Relaxed surfaces of La4Cu2Si3PdClH (R3m)

Miller indices refer to the conventional cell with roughly a = 4.2 Å, c = 49.2 Å. A slab's termination, or an adsorbate's site, needn't be the most stable one. Unless it was free, the lattice is the bulk crystal's, which may come from another functional.

A (11-26) slab (6 Cl, 12 Cu, 6 H, 24 La, 6 Pd and 18 Si atoms, net moment 3.6 μB), relaxed in r2SCAN with the first 28 atoms held:
72
Lattice="7.2797 0 0 2.4266 17.2222 0 0 0 28.985" pbc="T T F"
Si 1.213 2.633 12.536
Pd 7.28 10.983 12.47
Si 4.853 11.124 12.506
Cu 6.066 2.717 12.557
La 3.64 4.529 13.013
La 2.427 13.132 13.011
Cl 1.213 6.457 13.498
Cu 4.853 15.189 13.529
Si 7.28 15.247 13.544
H 3.64 8.187 13.934
La 7.28 0.006 14.042
La 6.066 8.502 14.013
Pd 3.64 10.47 14.508
Si 8.493 10.611 14.544
Si 4.853 2.121 14.574
Cu 2.427 2.204 14.595
La 6.066 12.619 15.049
La 7.28 4.016 15.051
Cl 4.853 5.944 15.536
Si 3.64 14.734 15.581
Cu 8.493 14.676 15.567
H 7.28 7.674 15.972
La 2.427 7.989 16.051
La 6.066 16.715 16.08
Pd 7.28 9.957 16.546
Si 1.213 1.608 16.612
Cu 6.066 1.692 16.633
Si 4.853 10.098 16.582
H 7.631 10.404 7.574
La 2.728 10.591 8.126
Pd 6.891 11.755 8.448
Si 4.802 13.022 8.466
La 2.108 14.257 8.925
Cu 5.048 15.423 9.433
H 3.861 9.076 9.483
Cl 8.3 7.462 9.611
Si 7.283 16.367 9.565
La 7.116 0.998 10.011
La 6.19 9.566 9.99
Si 8.513 11.692 10.439
Pd 3.72 11.802 10.43
Si 4.939 3.178 10.538
Cu 2.635 3.06 10.724
La 7.21 4.973 10.972
La 6.19 13.59 11.135
Si 3.61 15.749 11.419
Cu 8.508 15.706 11.526
Cl 5.01 7 11.568
La 2.514 9.062 11.904
La 3.594 0.446 11.964
H 7.357 9.013 12.028
La 3.65 3.556 17.089
La 2.452 12.055 17.121
Cu 4.866 14.191 17.547
Cl 1.193 5.447 17.598
Si 7.237 14.197 17.641
La 6.2 7.571 18.016
La 2.453 16.198 18.115
H 3.835 7.434 18.301
Pd 3.423 9.144 18.377
Si 4.846 1.071 18.585
Cu 2.464 1.196 18.597
Si 8.372 9.691 18.736
La 7.296 3.028 19.018
La 5.957 11.578 19.032
Cu 8.73 13.658 19.385
Si 3.776 13.79 19.607
Cl 5.031 4.838 19.695
La 5.981 15.708 20.124
Cu 6.259 0.64 20.466
Si 1.309 0.811 20.662
La 3.765 2.308 21.016

A (11-20) slab (5 Cl, 10 Cu, 5 H, 20 La, 5 Pd and 15 Si atoms, net moment 3.2 μB), relaxed in r2SCAN:
60
Lattice="7.2797 0 0 2.4266 16.7015 0 0 0 24.0459" pbc="T T F"
H 8.81 12.303 6.741
Pd 7.331 12.305 7.723
La 6.977 6.012 7.803
Si 4.96 12.448 7.803
La 2.298 14.464 7.823
Si 4.934 0.015 7.928
La 7.084 2.071 7.906
Si 4.735 4.212 7.929
Cl 4.906 8.232 7.858
La 2.685 10.509 7.894
Cu 2.412 4.234 8.084
Cu 5.026 16.645 8.121
Cl 8.357 8.256 9.176
La 3.532 6.333 9.868
La 6.002 10.327 9.916
Pd 3.625 12.447 9.875
Si 8.447 12.386 9.91
La 6.03 14.503 9.902
Si 3.512 16.695 9.932
La 3.555 2.088 9.974
Si 1.035 4.323 9.974
Cu 5.94 4.439 10.007
H 3.579 9.805 9.95
Cu 8.431 16.652 9.999
La 7.127 2.126 12.023
Si 4.706 4.337 12.023
Cu 2.306 4.426 12.023
La 7.18 6.447 12.023
Cl 4.722 8.172 12.023
H 7.426 9.15 12.023
La 2.415 10.31 12.023
Pd 7.265 12.322 12.023
Si 4.821 12.367 12.023
La 2.343 14.5 12.023
Cu 4.775 16.639 12.023
Si 7.21 16.686 12.023
Cu 5.94 4.439 14.039
Cu 8.431 16.652 14.047
La 3.555 2.088 14.071
Si 1.035 4.323 14.072
H 3.579 9.805 14.096
La 6.002 10.327 14.13
Si 8.447 12.386 14.136
La 6.03 14.503 14.144
Si 3.512 16.695 14.113
La 3.532 6.333 14.177
Pd 3.625 12.447 14.17
Cl 8.357 8.256 14.87
Cu 5.026 16.645 15.925
Cu 2.412 4.234 15.962
Si 4.934 0.015 16.118
La 7.084 2.071 16.14
Si 4.735 4.212 16.117
La 6.977 6.012 16.243
Cl 4.906 8.232 16.188
La 2.685 10.509 16.152
Si 4.96 12.448 16.243
La 2.298 14.464 16.222
Pd 7.331 12.305 16.323
H 8.81 12.303 17.304

A (1 1 -2 15) slab (6 Cl, 12 Cu, 6 H, 24 La, 6 Pd and 18 Si atoms, net moment 2.1 μB), relaxed in r2SCAN with the first 27 atoms held:
72
Lattice="7.2797 0 0 -1.2133 19.7318 0 0 0 26.0825" pbc="T T F"
La 6.066 13.837 11.148
Cu 1.213 6.319 11.383
Si 3.64 6.37 11.415
H 2.427 18.149 11.377
La 4.853 18.424 11.55
Si 0 11.064 11.885
Cu 4.853 11.137 11.931
La 2.427 3.405 12.032
Cl 3.64 15.52 12.206
La 6.066 8.099 12.503
Pd 3.64 0.41 12.631
Si 1.213 0.533 12.709
La 2.427 12.718 12.926
Cu 4.853 5.2 13.162
Si 0 5.251 13.194
H 6.066 17.03 13.156
La 1.213 17.305 13.329
Si 3.64 9.945 13.664
Cu 1.213 10.018 13.71
La 6.066 2.286 13.811
Cl 0 14.401 13.985
La 2.427 6.98 14.282
Pd 6.066 19.023 14.41
Si 3.64 19.146 14.487
La 6.066 11.599 14.705
Cu 1.213 4.081 14.941
Si 3.64 4.132 14.973
H 3.71 1.02 7.912
Cu 1.452 8.369 8.138
Si 3.734 8.523 8.063
La 6.107 0.957 8.294
Si 0.086 13.29 8.446
La 2.408 5.631 8.604
Cu 5.087 13.128 8.632
Cl 3.472 17.748 8.697
La 6.107 10.24 8.881
Pd 3.496 2.426 9.033
Si 1.11 2.997 9.135
La 2.419 14.795 9.132
H -1.093 19.066 9.358
Cu 4.893 7.375 9.654
Si -0.021 7.452 9.691
La 1.258 19.523 9.844
Cu 1.233 12.183 10.172
Si 3.607 12.216 10.186
La 6.032 4.553 10.252
Cl 0.215 16.509 10.564
La 2.438 9.261 10.776
Pd 0.041 1.615 10.858
Si 4.871 1.706 10.949
H 2.415 15.82 14.812
La 4.768 16.225 15.059
Si 0.027 8.831 15.379
La 2.378 1.15 15.526
Cu 4.883 8.897 15.461
Cl 3.66 13.275 15.798
La 6.092 5.885 16.031
Si -0.019 17.887 16.222
La 2.453 10.49 16.404
Pd 2.372 18.243 16.37
Cu 5.042 3.106 16.558
Si 0.074 2.982 16.808
La 1.378 15.228 16.832
Cu 1.308 7.627 17.08
Si 3.678 7.734 17.236
La 6.221 0.008 17.277
Cl 0.185 12.136 17.463
La 2.425 4.836 17.645
Pd 6.012 16.637 17.844
Si 3.713 16.992 17.843
La 6.224 9.106 18.044
H -0.134 15.596 18.606

A (1 1 -2 15) slab (6 Cl, 12 Cu, 6 H, 24 La, 6 Pd and 18 Si atoms, net moment 3.5 μB), relaxed in r2SCAN with the first 28 atoms held:
72
Lattice="7.2797 0 0 -1.2133 19.7318 0 0 0 26.3502" pbc="T T F"
H 0 6.25 11.377
Si 0 14.203 11.415
Cu 4.853 14.152 11.383
La 2.427 6.525 11.55
Si 3.64 18.897 11.885
Cu 1.213 18.97 11.931
La 6.066 11.238 12.032
Cl 1.213 3.621 12.206
La 2.427 15.932 12.503
Pd 0 8.243 12.631
Si 4.853 8.366 12.709
La 0 0.82 12.926
H 3.64 5.131 13.156
Cu 1.213 13.033 13.162
Si 3.64 13.084 13.194
La 6.066 5.406 13.329
Si 0 17.778 13.664
Cu 4.853 17.851 13.71
La 2.427 10.119 13.811
Cl 4.853 2.502 13.985
La 6.066 14.813 14.282
Pd 3.64 7.124 14.41
Si 1.213 7.247 14.487
La 2.427 19.432 14.705
H 0 4.012 14.935
Cu 4.853 11.914 14.941
Si 0 11.965 14.973
La 2.427 4.287 15.108
H 0.076 8.89 7.923
La 2.472 8.83 8.32
Si 4.915 1.354 8.461
Cu 2.646 1.235 8.663
Cl 1.033 5.841 8.708
La 6.032 13.502 8.707
Pd -0.146 10.31 9.035
La -0.018 2.878 9.139
Si 4.76 10.9 9.116
La 2.532 18.15 9.086
H 3.756 7.184 9.365
Si 3.701 15.339 9.587
Cu 1.348 15.271 9.771
La 6.12 7.65 9.853
Si 1.186 0.247 10.155
Cu 6.096 0.302 10.199
La 2.406 12.405 10.265
Cl 5.075 4.626 10.551
Pd 3.694 9.477 10.844
La 6.066 17.07 10.765
Si 1.232 9.561 10.953
La 3.663 2.007 11.202
La 5.964 9.094 15.333
Si 3.658 16.649 15.367
Cu 1.239 16.718 15.462
Cl 1.172 1.379 15.795
La 2.399 13.656 16.025
Si 4.931 6.014 16.186
La 6.087 18.315 16.417
Pd -0.05 6.685 16.678
Cu 1.234 10.609 16.65
La 6.248 3.37 16.801
Si 3.61 10.947 16.824
Cu 4.949 15.454 17.041
H 3.905 3.135 17.142
Si 0.02 15.557 17.243
La 2.807 7.929 17.519
Cl 5 0.034 17.613
Pd 3.461 4.735 17.686
La 6.13 12.586 17.682
Si 1.192 5.169 17.884
Si 0.098 8.915 18.007
La 2.593 16.91 18.04
Cu 5.258 9.799 18.08

A (1 1 -2 12) slab (6 Cl, 12 Cu, 6 H, 24 La, 6 Pd and 18 Si atoms, net moment 3.5 μB), relaxed in r2SCAN with the first 43 atoms held:
72
Lattice="7.2797 0 0 2.4266 18.6975 0 0 0 30.8383" pbc="T T F"
Cl 1.213 4.53 12.649
Pd 7.28 9.172 12.633
Si 4.853 9.301 12.698
Si 3.64 14.044 12.732
Cu 8.493 13.99 12.705
Cu 2.427 0.141 12.793
Si 4.853 0.064 12.754
H 3.64 6.124 13.451
La 7.28 1.81 13.633
La 6.066 6.414 13.597
La 2.427 11.151 13.629
La 6.066 15.869 13.651
Cl 4.853 3.585 14.526
Pd 3.64 8.227 14.51
Si 1.213 8.357 14.575
Cu 4.853 13.045 14.582
Si 7.28 13.099 14.61
Si 3.64 17.816 14.631
Cu 8.493 17.894 14.67
H 7.28 5.179 15.328
La 3.64 0.865 15.51
La 2.427 5.469 15.474
La 6.066 10.206 15.506
La 2.427 14.924 15.528
Cl 1.213 2.641 16.404
Pd 7.28 7.282 16.387
Si 4.853 7.412 16.452
Cu 8.493 12.101 16.459
Si 3.64 12.155 16.487
Cu 4.853 16.949 16.547
Si 7.28 16.872 16.508
H 3.64 4.234 17.206
La 6.066 4.524 17.352
La 2.427 9.261 17.383
La 6.066 13.979 17.405
La 2.427 18.618 17.387
Cl 4.853 1.696 18.281
Pd 3.64 6.337 18.264
Si 1.213 6.467 18.329
Cu 4.853 11.156 18.337
Si 7.28 11.21 18.364
Si 3.64 15.927 18.385
Cu 8.493 16.004 18.424
H 8.77 11.689 7.915
La 2.59 9.565 8.199
Pd 7.314 11.143 8.809
Si 4.911 11.247 8.814
H 3.594 7.605 9.462
La 2.376 13.048 9.811
La 5.971 8.543 9.95
Si 8.494 10.205 10.778
Pd 3.656 10.348 10.811
Si 7.434 14.955 10.89
Cu 5.101 14.808 11.045
H 7.123 6.843 11.272
La 6.107 12.105 11.683
La 2.336 7.38 11.791
La 2.301 16.876 11.818
La 5.997 8.302 19.169
La 2.469 13.063 19.289
La 6.062 17.785 19.278
Cu 1.47 10.325 19.98
Cl 1.216 0.676 20.076
Si 3.783 10.339 20.242
Si 7.255 14.968 20.174
Cu 4.883 15.121 20.235
La 2.393 16.888 21.036
La 6.002 12.113 21.108
Cu 8.679 14.168 21.91
Cl 7.194 18.226 22.149
Si 3.71 14.353 22.16
La 6.223 15.58 22.867

A (1 1 -2 12) slab (6 Cl, 12 Cu, 6 H, 24 La, 6 Pd and 18 Si atoms, net moment 1.5 μB), relaxed in r2SCAN with the first 29 atoms held:
72
Lattice="7.2797 0 0 2.4266 18.6975 0 0 0 27.1022" pbc="T T F"
H 7.28 7.069 11.574
La 2.427 7.359 11.72
La 3.64 2.755 11.756
La 6.066 12.096 11.752
La 2.427 16.814 11.774
Cl 1.213 4.53 12.649
Pd 7.28 9.172 12.633
Si 4.853 9.301 12.698
Si 3.64 14.044 12.732
Cu 8.493 13.99 12.705
Cu 2.427 0.141 12.793
Si 4.853 0.064 12.754
H 3.64 6.124 13.451
La 7.28 1.81 13.633
La 6.066 6.414 13.597
La 2.427 11.151 13.629
La 6.066 15.869 13.651
Cl 4.853 3.585 14.526
Pd 3.64 8.227 14.51
Si 1.213 8.357 14.575
Cu 4.853 13.045 14.582
Si 7.28 13.099 14.61
Si 3.64 17.816 14.631
Cu 8.493 17.894 14.67
H 7.28 5.179 15.328
La 3.64 0.865 15.51
La 2.427 5.469 15.474
La 6.066 10.206 15.506
La 2.427 14.924 15.528
H 1.513 11.49 7.938
La 2.46 9.26 8.241
Cl 0.921 6.503 8.77
Pd 7.315 11.008 8.787
Si 4.952 10.935 8.869
Si 4.939 1.956 9.118
Si 3.719 15.926 9.17
Cu 2.656 1.822 9.321
Cu 8.711 15.744 9.256
La 7.267 3.516 9.643
H 3.659 7.724 9.591
La 2.477 12.984 9.731
La 6.116 17.673 9.847
La 6.018 8.232 9.962
Pd 3.638 10.249 10.806
Si 8.456 10.218 10.806
Cu 6.089 1.018 10.941
Cl 5.08 5.336 10.929
Cu 4.886 14.895 10.871
Si 7.262 14.967 10.913
Si 1.178 1.046 10.952
Cl 1.161 2.63 16.44
Pd 7.303 7.322 16.437
Si 7.3 16.852 16.433
Si 4.844 7.439 16.508
Si 3.599 12.129 16.496
Cu 8.479 12.124 16.466
Cu 4.88 16.935 16.521
La 6.221 4.681 17.344
La 2.447 18.597 17.312
La 2.436 9.19 17.392
La 6.078 13.978 17.362
H 3.852 4.442 17.542
Pd 3.442 6.101 18.014
Cu 5.013 11.259 18.174
Cu 8.582 15.809 18.249
Cl 5.022 1.465 18.402
Si 7.346 11.188 18.415
Si 3.672 15.944 18.398
Si 1.117 6.555 18.541
La 6.163 8.394 19.067
La 2.423 13.102 19.088
La 6.244 17.375 19.071

A (10-17) slab (4 Cl, 8 Cu, 4 H, 16 La, 4 Pd and 12 Si atoms, net moment 2.7 μB), relaxed in r2SCAN with the first 17 atoms held:
48
Lattice="4.2029 0 0 -2.1015 18.7369 0 0 0 28.4976" pbc="T T F"
Si 2.101 13.308 12.118
La 0 15.678 12.274
Cu 2.101 18.249 12.328
La 2.101 6.479 12.869
Si 0 8.968 12.964
Si 0 18.722 13.449
La 0 2.277 13.644
Pd 2.101 9.388 14.112
La 0 11.913 14.189
Cu 2.101 14.354 14.309
Cl 0 5.149 14.906
H 2.101 7.289 15.179
Si 0 14.957 15.363
La 2.101 17.328 15.518
Cu 2.101 1.162 15.572
La 0 8.129 16.113
Si 2.101 10.617 16.209
Cu 2.101 11.407 8.068
H 2.101 4.689 8.749
Cl 0 2.104 8.806
Si 0 11.936 8.857
La 2.101 14.147 9.089
Cu 0 16.537 9.48
La 0 4.921 9.723
Si 2.101 7.293 9.975
Si 2.101 17.098 10.224
La 2.101 0.671 10.286
Pd 0 7.971 10.714
La 2.101 10.318 10.882
Cu 0 12.782 11.061
Cl 2.101 3.443 11.615
H 0 5.471 12.011
Si 0 1.626 16.69
La 2.101 4.019 16.803
La 2.101 13.572 17.409
Pd 0 10.954 17.492
Cu 0 16.038 17.546
Cl 2.101 7.019 18.169
La 2.101 0.397 18.667
Si 2.101 16.634 18.698
Cu 0 2.876 18.772
La 2.101 9.91 19.437
Si 0 12.362 19.49
Si 2.101 3.531 19.753
La 0 5.612 19.958
H 0 8.382 20.099
La 0 15.188 20.398
Pd 2.101 12.74 20.564

A (01-12) slab (3 Cl, 6 Cu, 3 H, 12 La, 3 Pd and 9 Si atoms, net moment 0.1 μB), relaxed in r2SCAN with the first 14 atoms held:
36
Lattice="4.2029 0 0 0 16.8768 0 0 0 26.1424" pbc="T T F"
La 0 5.145 11.118
Cu 2.101 15.674 11.422
H 0 8.878 11.661
Pd 0 11.208 11.999
Cu 2.101 3.122 12.05
Si 0 15.559 12.631
La 2.101 9.025 12.908
Si 0 2.862 13.239
La 2.101 13.226 13.518
Cl 0 6.763 13.805
La 2.101 0.53 14.126
Si 0 11.003 14.421
La 2.101 4.622 14.72
Cu 0 15.15 15.024
H 2.101 9.696 7.612
Cu 0 16.123 8.137
Pd 2.101 11.204 8.474
Cu 0 3.482 8.79
Si 2.101 15.979 9.082
La 0 9.501 9.391
Si 2.101 3.419 9.733
La 0 13.693 9.881
Cl 2.101 7.352 10.199
La 0 1.031 10.505
Si 2.101 11.601 10.829
H 2.101 8.246 15.287
Pd 2.101 10.762 15.519
Cu 0 2.557 15.625
Si 2.101 15.014 16.278
La 0 8.539 16.534
Si 2.101 2.324 16.87
La 0 12.629 17.18
La 0 0.005 17.455
Cl 2.101 6.237 17.619
Si 2.101 10.474 17.881
La 0 4.103 18.038

A (01-15) slab (3 Cl, 6 Cu, 3 H, 12 La, 3 Pd and 9 Si atoms, net moment 0.5 μB), relaxed in r2SCAN with the first 14 atoms held:
36
Lattice="4.2029 0 0 2.1015 17.7691 0 0 0 25.5632" pbc="T T F"
Pd 2.101 7.911 10.901
Cu 4.203 12.401 11.241
La 4.203 5.589 11.348
Cl 2.101 3.193 11.769
La 4.203 0.91 12.231
Si 2.101 12.044 12.402
Cu 4.203 16.509 12.733
La 4.203 9.58 12.798
Si 2.101 7.219 13.231
H 4.203 4.456 13.518
Si 2.101 16.014 13.844
La 4.203 13.55 14.24
Pd 4.203 6.668 14.322
Cu 2.101 11.159 14.662
Cl 4.203 4.444 7.374
La 2.101 6.622 8.086
Cu 2.101 13.311 8.123
La 2.101 2.453 9.01
Si 4.203 13.018 9.005
Cu 4.203 0.328 9.545
Si 4.203 8.162 9.536
La 2.101 10.701 9.49
H 2.101 4.964 9.69
Si 4.203 17.339 10.408
La 2.101 14.901 10.701
La 2.101 4.324 14.781
Cl 4.203 1.877 15.171
La 4.203 17.347 15.625
Si 4.203 10.742 15.849
La 2.101 8.388 16.138
Cu 2.101 15.137 16.113
Si 4.203 6.006 16.697
Si 4.203 14.617 17.094
H 2.101 3.559 17.27
Pd 2.101 5.224 17.455
La 2.101 12.485 17.531
